Relaxed structures: AgCdGaTe3

The Ag and Cd atoms of AgCdGaTe3 were arranged in different patterns on the sites that they share. All patterns used one cell of 12 atoms with 4 of these sites, and the atoms and the lattice relaxed.

AgCdGaTe3 (P1), Cm order with 71% unlike pairs, relaxed in HSE06 (VASP):
12
Lattice="-4.6876 -2.2304 -5.8139 -7.4673 2.2283 0.0405 2.7805 4.4575 -5.8531" pbc="T T T"
Ag -1.92 2.225 -11.651
Ga -5.306 4.455 -9.526
Te -7.907 4.458 -9.214
Cd -8.695 2.229 -7.666
Cd -1.227 4.459 -7.706
Te -4.011 -0.003 -7.293
Te -4.01 4.456 -7.292
Ag -4.7 2.226 -5.797
Te -7.421 2.228 -5.093
Te 0.047 4.457 -5.133
Ga -0.619 2.228 -3.713
Te -3.22 2.23 -3.4

AgCdGaTe3 (started in P1), Cm order with 71% unlike pairs, relaxed in PBEsol (GPAW) (doubtful: it relaxed to a cell whose proportions differ from the given one's by over 8%):
{"group": "Cm", "cell": {"a": 14.732, "b": 4.43, "c": 6.358, "beta": 115.54}, "sites": [["Ag", "2a", 0.0002, 0, 0.9985], ["Cd", "2a", 0.1717, 0.5, 0.6641], ["Ga", "2a", 0.3398, 0, 0.3178], ["Te", "2a", 0.1726, 0, 0.9323], ["Te", "2a", 0.341, 0.5, 0.5651], ["Te", "2a", 0.4994, 0, 0.2437]]}

AgCdGaTe3 (P1), Cm order with 71% unlike pairs, relaxed in r2SCAN (VASP):
12
Lattice="-4.6771 -2.2307 -5.7963 -7.4496 2.2301 0.0391 2.773 4.4614 -5.8357" pbc="T T T"
Ag -1.916 2.233 -11.62
Ga -5.295 4.459 -9.501
Te -7.898 4.461 -9.194
Cd -1.225 4.462 -7.681
Cd -8.674 2.231 -7.642
Te -4.008 0.001 -7.259
Te -4.007 4.462 -7.259
Ag -4.689 2.232 -5.784
Te -7.392 2.229 -5.079
Te 0.058 4.46 -5.119
Ga -0.619 2.228 -3.705
Te -3.221 2.231 -3.398

AgCdGaTe3 (Cc), relaxed in r2SCAN (VASP):
{"group": "Cc", "cell": {"a": 7.846, "b": 13.433, "c": 7.85, "beta": 110.78}, "sites": [["Ag", "4a", 0.0789, 0.0873, 0.5029], ["Cd", "4a", 0.0946, 0.4139, 0.5036], ["Ga", "4a", 0.0769, 0.2493, 0.0124], ["Te", "4a", 0.4483, 0.2511, 0.1411], ["Te", "4a", 0.4589, 0.0886, 0.6187], ["Te", "4a", 0.4745, 0.4126, 0.6281]]}

AgCdGaTe3 (Cm), Cm order with 57% unlike pairs, relaxed in PBEsol (GPAW) (doubtful: it relaxed to a cell whose proportions differ from the given one's by over 8%):
{"group": "Cm", "cell": {"a": 7.744, "b": 13.31, "c": 7.744, "beta": 110.26}, "sites": [["Ag", "4b", 0.3356, 0.3364, 0.0114], ["Cd", "4b", 0.3368, 0.1656, 0.4937], ["Ga", "2a", 0.3224, 0.5, 0.4996], ["Ga", "2a", 0.335, 0, 0.0266], ["Te", "2a", 0.2001, 0, 0.6441], ["Te", "2a", 0.2032, 0.5, 0.134], ["Te", "4b", 0.2077, 0.165, 0.1149], ["Te", "4b", 0.2216, 0.3385, 0.6346]]}

AgCdGaTe3 (Cm), Cm order with 57% unlike pairs, relaxed in r2SCAN (VASP):
{"group": "Cm", "cell": {"a": 7.845, "b": 13.447, "c": 7.845, "beta": 110.75}, "sites": [["Ag", "4b", 0.3357, 0.337, 0.0129], ["Cd", "4b", 0.3365, 0.1655, 0.493], ["Ga", "2a", 0.3219, 0.5, 0.5001], ["Ga", "2a", 0.3349, 0, 0.0277], ["Te", "2a", 0.1982, 0, 0.6448], ["Te", "2a", 0.2003, 0.5, 0.1372], ["Te", "4b", 0.2096, 0.1631, 0.1138], ["Te", "4b", 0.2227, 0.3399, 0.6323]]}
